Relaxed crystal structures

Cu2MgSnTe4 (I-4), relaxed in r2SCAN+rVV10:
{"group": "I-4", "cell": {"a": 6.178, "c": 12.357}, "sites": [["Cu", "2a", 0, 0, 0], ["Cu", "2c", 0, 0.5, 0.25], ["Mg", "2b", 0, 0, 0.5], ["Sn", "2d", 0, 0.5, 0.75], ["Te", "8g", 0.2491, 0.2804, 0.3768]]}

Ga4SnSb2Te (I-4), relaxed in r2SCAN+rVV10:
{"group": "I-4", "cell": {"a": 6.158, "c": 12.213}, "sites": [["Sb", "2a", 0, 0, 0], ["Sb", "2c", 0, 0.5, 0.25], ["Sn", "2b", 0, 0, 0.5], ["Te", "2d", 0, 0.5, 0.75], ["Ga", "8g", 0.2407, 0.2534, 0.381]]}
